Relaxed structures from a DFT study of a 4-layer stack of BN in Ab Ba Ab Ba stacking; sites lettered from the bottom, anions in capitals

They can include metastable forms, forms that only their symmetry keeps from distorting, and reference structures, such as a clean host or a free molecule. Many lattices were held, and may come from another functional.

A free-standing sheet (4 B and 4 N atoms), relaxed in r2SCAN+rVV10:
8
Lattice="2.1632 -1.2489 0 2.1632 1.2489 0 0 0 24" pbc="T T F"
N 0 0 7.077
B 1.442 0 7.079
B 0 0 10.364
N 1.442 0 10.364
N 0 0 13.636
B 1.442 0 13.636
B 0 0 16.921
N 1.442 0 16.923

A free-standing sheet (4 B and 4 N atoms), relaxed in rev-vdW-DF2:
8
Lattice="2.1726 -1.2544 0 2.1726 1.2544 0 0 0 24" pbc="T T F"
N 0 0 7.079
B 1.448 0 7.081
B 0 0 10.364
N 1.448 0 10.364
N 0 0 13.636
B 1.448 0 13.636
B 0 0 16.919
N 1.448 0 16.921

A free-standing sheet (4 B and 4 N atoms), relaxed in optB86b-vdW:
8
Lattice="2.1739 -1.2551 0 2.1739 1.2551 0 0 0 24" pbc="T T F"
N 0 0 7.099
B 1.449 0 7.1
B 0 0 10.37
N 1.449 0 10.37
N 0 0 13.63
B 1.449 0 13.63
B 0 0 16.9
N 1.449 0 16.901

A free-standing sheet (4 B and 4 N atoms), relaxed in LDA:
8
Lattice="2.156 -1.2447 0 2.156 1.2447 0 0 0 24" pbc="T T F"
N 0 0 7.128
B 1.437 0 7.131
B 0 0 10.377
N 1.437 0 10.377
N 0 0 13.623
B 1.437 0 13.623
B 0 0 16.869
N 1.437 0 16.872
